Relaxed structures from a DFT study of these cases:
- bis(ethylcyclopentadienyl)ruthenium adsorbed on a full inhibitor layer of pyrrole (bound by pyrrole → C4H4N* + ½ H2; 3.9 per nm²) on bare TiN(100)
- the reaction [C4H4N]* + Ru(EtCp)2 → EtCp* + [C4H4N]Ru(EtCp)* (Ru(EtCp)2 = bis(ethylcyclopentadienyl)ruthenium) at a full inhibitor layer of pyrrole (bound by pyrrole → C4H4N* + ½ H2; 3.9 per nm²) on bare TiN(100)
- bis(ethylcyclopentadienyl)ruthenium adsorbed on a full inhibitor layer of pyrrole (bound by pyrrole → C4H4N* + ½ H2; 3.9 per nm²), less one molecule per cell, on bare TiN(100)

They can include metastable forms and reference structures, such as a clean host or a free molecule. Learned potentials proposed many of the starting structures, and made any amorphous part.

A slab (C38H42N86RuTi80), relaxed in r2SCAN+rVV10 with the first 80 atoms held:
247
Lattice="13.3585 0 0 0 13.3585 0 0 0 27.5" pbc="T T F"
N 0 0 6
N 6.679 0 6
Ti 4.676 0.668 6
Ti 11.355 0.668 6
N 2.672 1.336 6
N 9.351 1.336 6
Ti 0.668 2.004 6
Ti 7.347 2.004 6
N 5.343 2.672 6
N 12.023 2.672 6
Ti 3.34 3.34 6
Ti 10.019 3.34 6
N 1.336 4.008 6
N 8.015 4.008 6
Ti 6.011 4.676 6
Ti 12.691 4.676 6
N 4.008 5.343 6
N 10.687 5.343 6
Ti 2.004 6.011 6
Ti 8.683 6.011 6
N 0 6.679 6
N 6.679 6.679 6
Ti 4.676 7.347 6
Ti 11.355 7.347 6
N 2.672 8.015 6
N 9.351 8.015 6
Ti 0.668 8.683 6
Ti 7.347 8.683 6
N 5.343 9.351 6
N 12.023 9.351 6
Ti 3.34 10.019 6
Ti 10.019 10.019 6
N 1.336 10.687 6
N 8.015 10.687 6
Ti 6.011 11.355 6
Ti 12.691 11.355 6
N 4.008 12.023 6
N 10.687 12.023 6
Ti 2.004 12.691 6
Ti 8.683 12.691 6
Ti 0 0 8.112
Ti 6.679 0 8.112
N 4.676 0.668 8.112
N 11.355 0.668 8.112
Ti 2.672 1.336 8.112
Ti 9.351 1.336 8.112
N 0.668 2.004 8.112
N 7.347 2.004 8.112
Ti 5.343 2.672 8.112
Ti 12.023 2.672 8.112
N 3.34 3.34 8.112
N 10.019 3.34 8.112
Ti 1.336 4.008 8.112
Ti 8.015 4.008 8.112
N 6.011 4.676 8.112
N 12.691 4.676 8.112
Ti 4.008 5.343 8.112
Ti 10.687 5.343 8.112
N 2.004 6.011 8.112
N 8.683 6.011 8.112
Ti 0 6.679 8.112
Ti 6.679 6.679 8.112
N 4.676 7.347 8.112
N 11.355 7.347 8.112
Ti 2.672 8.015 8.112
Ti 9.351 8.015 8.112
N 0.668 8.683 8.112
N 7.347 8.683 8.112
Ti 5.343 9.351 8.112
Ti 12.023 9.351 8.112
N 3.34 10.019 8.112
N 10.019 10.019 8.112
Ti 1.336 10.687 8.112
Ti 8.015 10.687 8.112
N 6.011 11.355 8.112
N 12.691 11.355 8.112
Ti 4.008 12.023 8.112
Ti 10.687 12.023 8.112
N 2.004 12.691 8.112
N 8.683 12.691 8.112
Ti 4.688 0.696 10.241
Ti 11.344 0.685 10.242
N 2.67 1.335 10.249
Ti 7.352 2.002 10.236
N 12.024 2.676 10.247
Ti 3.355 3.335 10.214
Ti 10.017 3.312 10.235
N 1.337 4.009 10.243
N 8.018 4.01 10.25
Ti 6.005 4.645 10.228
Ti 12.68 4.687 10.237
N 10.683 5.334 10.244
N 4.013 5.352 10.244
Ti 1.995 6.017 10.196
Ti 8.699 6.023 10.228
N 6.679 6.671 10.244
Ti 11.361 7.342 10.221
Ti 4.681 7.382 10.235
Ti 0.664 8.688 10.231
Ti 7.346 8.682 10.218
Ti 3.33 10.013 10.236
Ti 10.011 10.002 10.196
N 8.013 10.693 10.249
Ti 5.996 11.322 10.241
Ti 12.707 11.353 10.231
N 10.689 12.025 10.245
Ti 2.002 12.677 10.213
Ti 8.683 12.715 10.223
N 13.357 0.003 10.253
N 9.348 1.334 10.261
Ti 0.661 2.007 10.25
N 5.349 2.67 10.253
N 0 6.682 10.257
N 2.668 8.016 10.253
N 9.354 8.011 10.253
N 5.341 9.352 10.258
N 12.019 9.352 10.25
N 1.336 10.684 10.257
N 4.008 12.027 10.256
N 6.674 13.349 10.256
Ti 8.015 4.002 12.249
Ti 4.01 5.342 12.244
N 2.037 6.015 12.218
Ti 6.688 6.687 12.241
N 10.019 10.055 12.219
Ti 10.679 12.029 12.244
Ti 2.674 1.356 12.252
N 7.347 2.003 12.337
Ti 12.023 2.672 12.279
N 10.01 3.334 12.345
N 3.324 3.356 12.315
Ti 1.346 4.025 12.256
N 12.693 4.681 12.335
Ti 10.665 5.343 12.287
N 4.673 7.337 12.348
N 11.371 7.321 12.302
Ti 2.666 8.004 12.293
N 0.642 8.701 12.319
N 7.368 8.67 12.294
Ti 11.998 9.361 12.297
N 3.335 10.005 12.338
Ti 8.027 10.67 12.259
N 12.671 11.355 12.339
Ti 3.989 12.015 12.265
N 2.023 12.717 12.281
N 8.674 12.662 12.31
Ti 0.025 13.356 12.279
Ti 6.681 13.353 12.264
N 4.671 0.663 12.364
N 11.358 0.662 12.377
N 0.676 2.013 12.402
N 6.017 4.686 12.358
N 8.675 6.017 12.351
Ti 13.356 6.66 12.388
Ti 9.368 7.996 12.382
Ti 1.296 10.683 12.412
N 6.01 11.355 12.379
Ti 9.353 1.323 12.472
Ti 5.335 2.685 12.451
Ti 5.342 9.348 12.456
H 10.985 5.993 14.445
N 9.807 8.472 14.395
N 9.214 1.052 14.522
H 11.471 2.404 14.511
N 5.176 2.76 14.5
H 12.481 3.876 14.48
N 0.597 6.505 14.459
N 5.544 9.197 14.515
N 1.329 11.093 14.468
H 0.767 4.378 14.729
H 5.612 7.06 14.728
H 11.93 8.281 14.653
C 11.074 8.948 14.694
H 12.992 12.38 14.718
H 3.97 1.019 14.824
H 7.137 1.506 14.817
C 1.25 5.344 14.803
C 1.476 7.518 14.798
H 1.168 8.554 14.757
H 7.872 9.254 14.772
C 8.935 9.419 14.842
H 3.276 10.31 14.869
C 0.687 12.227 14.924
H 11.175 0.373 15.033
H 6.29 4.515 14.997
C 10.318 5.32 14.989
C 2.585 11.123 15.024
C 11.875 3.237 15.121
H 5.658 11.246 15.126
C 8.026 1.048 15.222
C 5.802 8.021 15.19
C 4.41 1.905 15.258
C 2.511 5.594 15.327
C 2.651 7.002 15.332
C 10.979 10.186 15.334
C 10.155 0.504 15.36
C 5.65 3.724 15.358
H 8.534 6.629 15.398
C 5.761 10.212 15.422
C 9.606 10.493 15.416
C 10.711 4.054 15.559
C 9.069 5.713 15.587
H 3.208 4.859 15.706
H 3.471 7.575 15.739
H 11.805 10.748 15.746
H 0.222 2.104 15.772
C 2.744 12.247 15.82
C 1.524 12.954 15.759
H 9.15 11.362 15.862
C 12.735 2.632 16.217
H 1.276 0.492 16.302
H 3.614 12.493 16.41
C 8.221 0.528 16.49
C 9.696 3.671 16.484
C 8.696 4.686 16.503
C 6.152 8.286 16.5
C 9.591 0.193 16.583
C 4.4 2.316 16.577
C 5.206 3.479 16.642
C 6.119 9.693 16.65
H 12.164 1.927 16.823
H 13.117 3.419 16.868
H 12.693 7.597 16.865
H 9.674 2.745 17.036
H 7.804 4.674 17.109
Ru 10.595 5.574 17.118
H 7.466 0.44 17.257
H 6.391 7.552 17.256
H 3.891 1.829 17.395
H 10.104 13.115 17.428
H 5.429 4.065 17.521
H 6.345 10.261 17.539
C 12.099 7.084 17.606
H 10.285 8.382 17.804
H 0.004 5.307 18.09
C 10.829 7.498 18.107
C 12.446 5.858 18.245
C 11.394 5.494 19.147
C 10.396 6.521 19.058
H 9.482 3.49 19.443
H 12.007 3.523 19.604
H 9.468 6.55 19.608
C 11.391 4.305 20.057
C 10.002 3.758 20.365
H 9.392 4.494 20.892
H 10.067 2.872 20.997
H 11.889 4.581 20.994

A slab (C38H42N86RuTi80), relaxed in r2SCAN+rVV10 with the first 80 atoms held:
247
Lattice="13.3585 0 0 0 13.3585 0 0 0 27.5" pbc="T T F"
N 0 0 6
N 6.679 0 6
Ti 4.676 0.668 6
Ti 11.355 0.668 6
N 2.672 1.336 6
N 9.351 1.336 6
Ti 0.668 2.004 6
Ti 7.347 2.004 6
N 5.343 2.672 6
N 12.023 2.672 6
Ti 3.34 3.34 6
Ti 10.019 3.34 6
N 1.336 4.008 6
N 8.015 4.008 6
Ti 6.011 4.676 6
Ti 12.691 4.676 6
N 4.008 5.343 6
N 10.687 5.343 6
Ti 2.004 6.011 6
Ti 8.683 6.011 6
N 0 6.679 6
N 6.679 6.679 6
Ti 4.676 7.347 6
Ti 11.355 7.347 6
N 2.672 8.015 6
N 9.351 8.015 6
Ti 0.668 8.683 6
Ti 7.347 8.683 6
N 5.343 9.351 6
N 12.023 9.351 6
Ti 3.34 10.019 6
Ti 10.019 10.019 6
N 1.336 10.687 6
N 8.015 10.687 6
Ti 6.011 11.355 6
Ti 12.691 11.355 6
N 4.008 12.023 6
N 10.687 12.023 6
Ti 2.004 12.691 6
Ti 8.683 12.691 6
Ti 0 0 8.112
Ti 6.679 0 8.112
N 4.676 0.668 8.112
N 11.355 0.668 8.112
Ti 2.672 1.336 8.112
Ti 9.351 1.336 8.112
N 0.668 2.004 8.112
N 7.347 2.004 8.112
Ti 5.343 2.672 8.112
Ti 12.023 2.672 8.112
N 3.34 3.34 8.112
N 10.019 3.34 8.112
Ti 1.336 4.008 8.112
Ti 8.015 4.008 8.112
N 6.011 4.676 8.112
N 12.691 4.676 8.112
Ti 4.008 5.343 8.112
Ti 10.687 5.343 8.112
N 2.004 6.011 8.112
N 8.683 6.011 8.112
Ti 0 6.679 8.112
Ti 6.679 6.679 8.112
N 4.676 7.347 8.112
N 11.355 7.347 8.112
Ti 2.672 8.015 8.112
Ti 9.351 8.015 8.112
N 0.668 8.683 8.112
N 7.347 8.683 8.112
Ti 5.343 9.351 8.112
Ti 12.023 9.351 8.112
N 3.34 10.019 8.112
N 10.019 10.019 8.112
Ti 1.336 10.687 8.112
Ti 8.015 10.687 8.112
N 6.011 11.355 8.112
N 12.691 11.355 8.112
Ti 4.008 12.023 8.112
Ti 10.687 12.023 8.112
N 2.004 12.691 8.112
N 8.683 12.691 8.112
Ti 4.691 0.686 10.247
Ti 11.353 0.682 10.24
N 9.347 1.338 10.249
Ti 0.657 2.011 10.247
Ti 7.332 2.002 10.231
Ti 3.35 3.33 10.218
Ti 10.02 3.319 10.228
N 1.338 4.006 10.25
N 8.019 4.014 10.246
Ti 6.007 4.653 10.23
Ti 12.69 4.676 10.229
N 4.012 5.348 10.24
N 10.684 5.34 10.236
Ti 1.993 6.009 10.188
Ti 8.689 6.044 10.231
N 6.68 6.676 10.244
Ti 4.691 7.377 10.227
Ti 11.357 7.352 10.213
N 2.669 8.013 10.249
Ti 0.66 8.689 10.233
Ti 7.353 8.682 10.233
Ti 3.334 10.015 10.238
Ti 10.012 9.997 10.223
Ti 12.705 11.348 10.236
N 10.687 12.022 10.243
Ti 2.004 12.673 10.221
Ti 8.675 12.712 10.199
N 0 0.001 10.253
N 2.669 1.331 10.251
N 5.343 2.671 10.253
N 12.023 2.675 10.257
N -0.001 6.68 10.251
N 9.355 8.017 10.262
N 5.345 9.352 10.269
N 12.02 9.355 10.251
N 1.337 10.682 10.259
N 8.011 10.691 10.25
Ti 5.994 11.329 10.256
N 4.008 12.025 10.263
N 6.672 13.35 10.259
Ti 8.012 4.009 12.24
Ti 4.004 5.335 12.236
Ti 10.679 5.346 12.241
N 2.04 6.012 12.195
Ti 10.668 12.033 12.248
N 8.673 12.684 12.224
Ti 9.347 1.321 12.345
Ti 2.669 1.353 12.253
N 7.344 2.026 12.314
Ti 12.022 2.674 12.316
N 3.325 3.349 12.323
N 9.997 3.346 12.332
Ti 1.338 4.026 12.289
N 12.674 4.674 12.332
Ti 6.696 6.688 12.259
N 4.664 7.328 12.298
N 11.376 7.325 12.276
Ti 2.658 7.994 12.274
N 0.652 8.686 12.331
N 7.384 8.68 12.33
Ti 12.011 9.361 12.292
N 3.338 9.991 12.34
N 10.012 10.051 12.297
Ti 8.016 10.689 12.262
Ti 3.994 12.012 12.282
N 2.013 12.713 12.297
Ti 0.013 13.353 12.27
Ti 6.692 13.356 12.307
N 4.67 0.661 12.375
N 11.358 0.667 12.359
N 0.674 2.009 12.39
Ti 5.336 2.684 12.447
N 6.014 4.69 12.361
N 8.689 6.015 12.37
Ti 13.354 6.65 12.376
Ti 9.38 8.018 12.447
Ti 1.307 10.671 12.418
N 6.005 11.341 12.402
N 12.67 11.354 12.36
Ti 5.341 9.324 12.46
H 10.744 2.563 14.261
N 0.585 6.384 14.41
H 5.578 6.701 14.417
H 12.102 8.217 14.381
N 5.242 2.741 14.516
H 10.876 5.639 14.502
N 9.943 8.228 14.456
N 5.494 8.854 14.52
N 1.402 10.998 14.484
N 9.171 0.808 14.55
H 0.504 4.252 14.592
C 1.126 5.14 14.659
H 10.864 12.834 14.684
C 7.808 0.569 14.761
H 7.118 1.399 14.807
H 8.879 4.013 14.837
C 1.539 7.288 14.82
H 1.328 8.351 14.825
H 3.41 10.367 14.795
C 9.791 12.943 14.828
H 4.051 0.997 14.876
C 11.212 8.609 14.862
H 12.963 12.081 14.854
H 6.349 4.511 14.979
C 5.765 7.591 15.007
C 2.67 11.12 15.003
C 0.671 12.026 15.031
C 11.425 2.772 15.073
C 8.844 11.949 15.101
C 7.59 12.6 15.084
H 12.766 0.971 15.212
C 2.398 5.247 15.215
H 8.519 5.733 15.176
C 4.531 1.865 15.304
C 2.66 6.631 15.322
C 5.759 3.693 15.363
H 8.045 8.346 15.399
H 9.052 10.926 15.384
H 6.639 12.176 15.358
C 9.104 4.866 15.49
C 10.597 5.183 15.482
C 9.107 8.511 15.49
H 5.423 10.747 15.478
C 12.433 1.911 15.628
H 3.02 4.432 15.562
C 5.606 9.692 15.595
C 11.487 4.023 15.759
H 3.526 7.098 15.765
C 2.744 12.205 15.864
C 1.46 12.789 15.88
H 10.807 6.004 16.175
C 11.163 9.1 16.162
Ru 10.192 1.409 16.44
C 6.012 7.634 16.368
H 3.604 12.507 16.443
H 1.143 0.28 16.463
H 8.776 4.571 16.489
C 4.595 2.253 16.629
C 13.141 2.683 16.583
C 9.817 9.026 16.569
C 5.39 3.425 16.668
C 12.543 3.946 16.677
C 5.908 8.988 16.748
H 12.016 9.414 16.746
H 6.226 6.785 17.001
H 0.637 2.349 17.157
H 12.846 4.743 17.343
H 4.128 1.753 17.465
H 5.645 4.013 17.537
H 9.399 9.317 17.522
H 10.707 11.598 17.527
H 7.683 2.201 17.613
H 8.296 12.936 17.569
H 6.027 9.403 17.737
C 8.961 0.378 17.855
C 8.643 1.767 17.861
H 12.151 12.468 18.015
C 10.354 0.222 18.18
C 9.834 2.482 18.252
H 9.937 3.553 18.348
C 11.102 12.293 18.273
C 10.867 1.536 18.471
H 11.888 1.771 18.73
H 11.547 10.723 19.703
C 11.004 11.668 19.667
H 9.964 11.474 19.934
H 11.424 12.331 20.424

A slab (C38H42N86RuTi80), relaxed in r2SCAN+rVV10 with the first 80 atoms held:
247
Lattice="13.3585 0 0 0 13.3585 0 0 0 27.5" pbc="T T F"
N 0 0 6
N 6.679 0 6
Ti 4.676 0.668 6
Ti 11.355 0.668 6
N 2.672 1.336 6
N 9.351 1.336 6
Ti 0.668 2.004 6
Ti 7.347 2.004 6
N 5.343 2.672 6
N 12.023 2.672 6
Ti 3.34 3.34 6
Ti 10.019 3.34 6
N 1.336 4.008 6
N 8.015 4.008 6
Ti 6.011 4.676 6
Ti 12.691 4.676 6
N 4.008 5.343 6
N 10.687 5.343 6
Ti 2.004 6.011 6
Ti 8.683 6.011 6
N 0 6.679 6
N 6.679 6.679 6
Ti 4.676 7.347 6
Ti 11.355 7.347 6
N 2.672 8.015 6
N 9.351 8.015 6
Ti 0.668 8.683 6
Ti 7.347 8.683 6
N 5.343 9.351 6
N 12.023 9.351 6
Ti 3.34 10.019 6
Ti 10.019 10.019 6
N 1.336 10.687 6
N 8.015 10.687 6
Ti 6.011 11.355 6
Ti 12.691 11.355 6
N 4.008 12.023 6
N 10.687 12.023 6
Ti 2.004 12.691 6
Ti 8.683 12.691 6
Ti 0 0 8.112
Ti 6.679 0 8.112
N 4.676 0.668 8.112
N 11.355 0.668 8.112
Ti 2.672 1.336 8.112
Ti 9.351 1.336 8.112
N 0.668 2.004 8.112
N 7.347 2.004 8.112
Ti 5.343 2.672 8.112
Ti 12.023 2.672 8.112
N 3.34 3.34 8.112
N 10.019 3.34 8.112
Ti 1.336 4.008 8.112
Ti 8.015 4.008 8.112
N 6.011 4.676 8.112
N 12.691 4.676 8.112
Ti 4.008 5.343 8.112
Ti 10.687 5.343 8.112
N 2.004 6.011 8.112
N 8.683 6.011 8.112
Ti 0 6.679 8.112
Ti 6.679 6.679 8.112
N 4.676 7.347 8.112
N 11.355 7.347 8.112
Ti 2.672 8.015 8.112
Ti 9.351 8.015 8.112
N 0.668 8.683 8.112
N 7.347 8.683 8.112
Ti 5.343 9.351 8.112
Ti 12.023 9.351 8.112
N 3.34 10.019 8.112
N 10.019 10.019 8.112
Ti 1.336 10.687 8.112
Ti 8.015 10.687 8.112
N 6.011 11.355 8.112
N 12.691 11.355 8.112
Ti 4.008 12.023 8.112
Ti 10.687 12.023 8.112
N 2.004 12.691 8.112
N 8.683 12.691 8.112
N 13.354 0.007 10.243
Ti 4.692 0.699 10.236
Ti 11.329 0.673 10.228
N 2.672 1.331 10.245
Ti 0.67 2.012 10.239
Ti 7.359 1.994 10.242
N 12.021 2.675 10.243
Ti 3.344 3.336 10.222
Ti 10.01 3.329 10.224
N 8.013 4.007 10.249
Ti 6.002 4.634 10.237
Ti 12.684 4.692 10.225
N 4.011 5.348 10.249
N 10.686 5.346 10.245
Ti 1.989 6.006 10.201
Ti 8.692 6.025 10.197
N 6.676 6.672 10.243
Ti 11.365 7.346 10.219
Ti 4.686 7.376 10.235
N 2.674 8.01 10.245
N 9.352 8.014 10.249
Ti 0.684 8.695 10.24
Ti 7.346 8.697 10.246
N 12.023 9.355 10.24
Ti 3.334 10.016 10.225
Ti 9.992 10.013 10.22
Ti 12.708 11.357 10.213
N 4.017 12.026 10.243
Ti 1.998 12.666 10.223
Ti 8.679 12.699 10.242
N 9.346 1.335 10.262
N 5.348 2.667 10.259
N 1.331 4.008 10.253
N 0.003 6.688 10.259
N 5.342 9.349 10.266
N 1.337 10.685 10.254
N 8.018 10.691 10.266
Ti 6.022 11.314 10.251
N 10.686 12.02 10.252
N 6.677 13.347 10.259
Ti 2.67 1.354 12.245
Ti 12.013 2.67 12.247
N 2.025 5.994 12.223
N 8.676 5.99 12.224
Ti 6.682 6.67 12.239
Ti 12.028 9.366 12.23
Ti 4.003 12.014 12.23
Ti 0.008 13.357 12.242
N 4.674 0.651 12.346
N 11.363 0.663 12.342
N 3.32 3.346 12.312
N 10.024 3.367 12.297
Ti 1.323 4.02 12.304
Ti 8.018 4.011 12.264
N 12.654 4.677 12.311
Ti 3.999 5.331 12.252
Ti 10.679 5.356 12.3
N 4.673 7.326 12.349
N 11.386 7.373 12.309
Ti 2.671 8.006 12.262
Ti 9.363 7.997 12.346
N 3.318 10.024 12.3
N 10.037 10.007 12.279
N 12.668 11.366 12.309
Ti 10.684 12.034 12.262
N 2.015 12.702 12.326
Ti 6.692 13.349 12.271
N 0.664 2.007 12.399
N 7.354 2 12.367
N 6.013 4.675 12.376
Ti 0.009 6.688 12.394
N 0.672 8.693 12.374
N 7.348 8.665 12.367
Ti 8.043 10.661 12.367
N 6.009 11.351 12.379
N 8.692 12.694 12.36
Ti 9.366 1.341 12.466
Ti 5.339 2.662 12.455
Ti 5.334 9.34 12.474
Ti 1.331 10.702 12.465
N 9.618 1.64 14.507
N 5.081 2.614 14.51
N 0.551 6.358 14.487
N 9.344 7.332 14.492
N 4.993 9.323 14.52
N 1.171 10.97 14.502
H 10.593 9.329 14.63
H 7.779 9.666 14.61
H 11.735 1.338 14.702
H 13.122 4.372 14.693
C 0.645 4.994 14.728
C 10.313 6.325 14.676
H 11.363 6.581 14.697
H 7.219 7.286 14.735
H 1.883 12.981 14.742
H 4.267 0.659 14.826
H 1.968 7.936 14.847
H 4.247 11.321 14.806
C 8.149 6.746 14.887
C 1.772 6.867 14.855
C 8.582 10.369 14.871
H 7.055 13.308 14.911
H 5.666 4.603 14.979
H 5.318 7.268 15.009
H 6.255 11.727 15.036
H 7.622 2.088 15.132
C 9.716 5.155 15.125
H 0.319 9.098 15.08
C 9.987 10.069 15.138
C 4.444 1.639 15.245
C 10.83 1.716 15.159
C 1.907 4.653 15.201
C 8.335 5.398 15.234
C 4.414 10.343 15.239
C 1.416 12.13 15.211
C 5.23 3.688 15.35
C 2.631 5.865 15.284
C 8.665 2.028 15.412
H 10.23 4.245 15.397
C 5 8.235 15.366
C 0.63 10.082 15.396
C 8.338 11.676 15.384
H 2.242 3.677 15.524
C 7.021 12.358 15.481
H 7.598 4.712 15.618
H 3.622 5.996 15.679
C 10.557 11.25 15.677
C 9.555 12.205 15.837
H 11.603 11.366 15.93
H 9.677 13.175 16.292
Ru 8.922 8.533 16.363
C 4.214 2.084 16.534
C 10.64 2.115 16.472
H 12.098 7.941 16.514
C 4.078 9.929 16.507
C 1.056 11.966 16.534
C 9.25 2.31 16.636
C 4.725 3.4 16.604
C 4.457 8.563 16.588
C 0.559 10.649 16.655
C 6.639 12.693 16.922
H 5.659 13.169 16.966
H 11.412 2.222 17.22
H 3.753 1.519 17.33
H 3.586 10.523 17.26
H 1.154 12.704 17.316
H 7.369 0.013 17.367
H 4.319 7.9 17.429
H 8.731 2.629 17.528
H 4.707 4.062 17.457
H 6.605 11.778 17.516
C 12.227 7.657 17.559
H 0.199 10.17 17.551
H 11.96 6.602 17.651
H 6.979 6.82 17.683
H 13.285 7.754 17.806
H 9.589 6.204 17.902
C 7.78 7.513 17.893
H 6.715 9.476 17.9
C 9.162 7.192 18.001
C 7.643 8.934 18.009
C 9.899 8.414 18.219
C 8.938 9.491 18.244
H 11.642 9.587 18.332
H 9.171 10.541 18.35
C 11.367 8.537 18.459
H 11.558 8.289 19.511

A slab (C24H24N86Ti80), relaxed in r2SCAN+rVV10 with the first 80 atoms held:
214
Lattice="13.3585 0 0 0 13.3585 0 0 0 25" pbc="T T F"
N 0 0 6
N 6.679 0 6
Ti 4.676 0.668 6
Ti 11.355 0.668 6
N 2.672 1.336 6
N 9.351 1.336 6
Ti 0.668 2.004 6
Ti 7.347 2.004 6
N 5.343 2.672 6
N 12.023 2.672 6
Ti 3.34 3.34 6
Ti 10.019 3.34 6
N 1.336 4.008 6
N 8.015 4.008 6
Ti 6.011 4.676 6
Ti 12.691 4.676 6
N 4.008 5.343 6
N 10.687 5.343 6
Ti 2.004 6.011 6
Ti 8.683 6.011 6
N 0 6.679 6
N 6.679 6.679 6
Ti 4.676 7.347 6
Ti 11.355 7.347 6
N 2.672 8.015 6
N 9.351 8.015 6
Ti 0.668 8.683 6
Ti 7.347 8.683 6
N 5.343 9.351 6
N 12.023 9.351 6
Ti 3.34 10.019 6
Ti 10.019 10.019 6
N 1.336 10.687 6
N 8.015 10.687 6
Ti 6.011 11.355 6
Ti 12.691 11.355 6
N 4.008 12.023 6
N 10.687 12.023 6
Ti 2.004 12.691 6
Ti 8.683 12.691 6
Ti 0 0 8.112
Ti 6.679 0 8.112
N 4.676 0.668 8.112
N 11.355 0.668 8.112
Ti 2.672 1.336 8.112
Ti 9.351 1.336 8.112
N 0.668 2.004 8.112
N 7.347 2.004 8.112
Ti 5.343 2.672 8.112
Ti 12.023 2.672 8.112
N 3.34 3.34 8.112
N 10.019 3.34 8.112
Ti 1.336 4.008 8.112
Ti 8.015 4.008 8.112
N 6.011 4.676 8.112
N 12.691 4.676 8.112
Ti 4.008 5.343 8.112
Ti 10.687 5.343 8.112
N 2.004 6.011 8.112
N 8.683 6.011 8.112
Ti 0 6.679 8.112
Ti 6.679 6.679 8.112
N 4.676 7.347 8.112
N 11.355 7.347 8.112
Ti 2.672 8.015 8.112
Ti 9.351 8.015 8.112
N 0.668 8.683 8.112
N 7.347 8.683 8.112
Ti 5.343 9.351 8.112
Ti 12.023 9.351 8.112
N 3.34 10.019 8.112
N 10.019 10.019 8.112
Ti 1.336 10.687 8.112
Ti 8.015 10.687 8.112
N 6.011 11.355 8.112
N 12.691 11.355 8.112
Ti 4.008 12.023 8.112
Ti 10.687 12.023 8.112
N 2.004 12.691 8.112
N 8.683 12.691 8.112
N 0.001 0.003 10.247
Ti 4.678 0.69 10.237
Ti 11.335 0.675 10.231
Ti 0.67 2.009 10.242
Ti 7.352 2.004 10.226
N 12.022 2.676 10.244
Ti 3.345 3.333 10.225
Ti 10.009 3.321 10.228
N 8.014 4.012 10.248
Ti 6.004 4.645 10.24
Ti 12.683 4.693 10.227
Ti 1.997 6.001 10.2
Ti 8.69 6.032 10.206
Ti 4.694 7.374 10.244
Ti 11.357 7.358 10.224
Ti 0.668 8.685 10.241
Ti 7.353 8.679 10.228
N 12.029 9.354 10.248
Ti 3.335 10.019 10.222
Ti 10.027 9.999 10.227
N 8.02 10.694 10.241
Ti 5.99 11.329 10.217
Ti 12.703 11.353 10.193
N 10.685 12.02 10.243
Ti 2.011 12.666 10.249
Ti 8.693 12.722 10.219
N 6.677 13.353 10.237
N 2.668 1.329 10.254
N 9.348 1.34 10.255
N 5.344 2.668 10.256
N 1.331 4.006 10.254
N 4.014 5.349 10.251
N 10.682 5.345 10.253
N 0 6.683 10.256
N 6.679 6.671 10.253
N 2.675 8.01 10.251
N 9.354 8.018 10.263
N 5.345 9.35 10.264
N 1.338 10.682 10.268
N 4.008 12.023 10.261
Ti 6.693 0.007 12.222
Ti 12.012 2.672 12.244
N 2.036 5.995 12.23
N 8.666 5.985 12.241
Ti 8.03 10.684 12.227
N 12.66 11.374 12.206
Ti 10.684 12.031 12.25
N 4.681 0.65 12.349
N 11.358 0.664 12.343
Ti 2.666 1.341 12.259
N 7.349 2 12.34
N 3.319 3.347 12.318
N 10.018 3.364 12.318
Ti 1.331 4.021 12.302
Ti 8.01 3.996 12.253
N 12.653 4.674 12.312
Ti 4.012 5.333 12.254
Ti 10.659 5.361 12.294
Ti 6.696 6.682 12.268
N 11.384 7.367 12.319
Ti 2.684 8.001 12.263
N 0.684 8.663 12.325
Ti 12.028 9.373 12.296
N 3.302 10.012 12.305
N 6.049 11.369 12.282
Ti 3.997 11.999 12.314
Ti 0.005 13.341 12.259
N 0.661 2.005 12.405
N 6.016 4.673 12.373
Ti 0.001 6.671 12.381
N 4.686 7.345 12.39
Ti 9.373 8.038 12.412
N 7.355 8.697 12.353
Ti 5.374 9.372 12.422
N 10.02 10.023 12.369
Ti 1.332 10.671 12.421
N 2.008 12.685 12.39
N 8.682 12.685 12.361
Ti 9.363 1.332 12.468
Ti 5.332 2.66 12.456
N 9.506 1.509 14.504
N 5.103 2.605 14.499
N 0.501 6.316 14.469
N 9.351 7.453 14.454
N 5.134 9.88 14.454
N 0.573 10.712 14.461
H 11.24 6.444 14.639
H 12.919 8.822 14.644
H 5.405 12.013 14.552
H 11.637 1.562 14.739
H 13.276 4.26 14.666
C 0.731 4.97 14.724
C 10.163 6.362 14.733
C 12.829 9.902 14.681
H 4.274 0.66 14.841
C 4.763 11.178 14.797
H 5.771 4.57 14.948
C 1.634 6.958 14.891
C 8.112 7.125 14.94
H 7.306 7.849 14.906
H 1.701 8.041 14.852
C 0.194 11.959 14.869
H 0.91 12.773 14.856
H 7.445 1.631 15.083
H 4.423 7.994 15.085
C 10.673 1.731 15.202
C 4.345 9.064 15.202
C 11.774 10.643 15.215
C 4.519 1.621 15.267
C 5.326 3.668 15.336
C 1.992 4.776 15.278
C 12.235 11.968 15.331
C 8.477 1.709 15.395
C 9.438 5.366 15.38
C 2.575 6.057 15.38
C 8.124 5.857 15.517
H 10.819 10.248 15.53
H 2.418 3.843 15.62
H 11.698 12.809 15.746
H 9.82 4.426 15.753
H 3.533 6.28 15.824
C 3.772 11.144 15.774
H 7.316 5.369 16.037
C 3.494 9.792 16.026
H 3.335 12.001 16.266
C 10.391 2.043 16.518
C 8.981 2.025 16.642
C 4.395 2.052 16.576
C 4.916 3.366 16.621
H 2.77 9.393 16.719
H 11.113 2.246 17.295
H 3.994 1.482 17.4
H 8.398 2.222 17.528
H 4.98 4.012 17.484
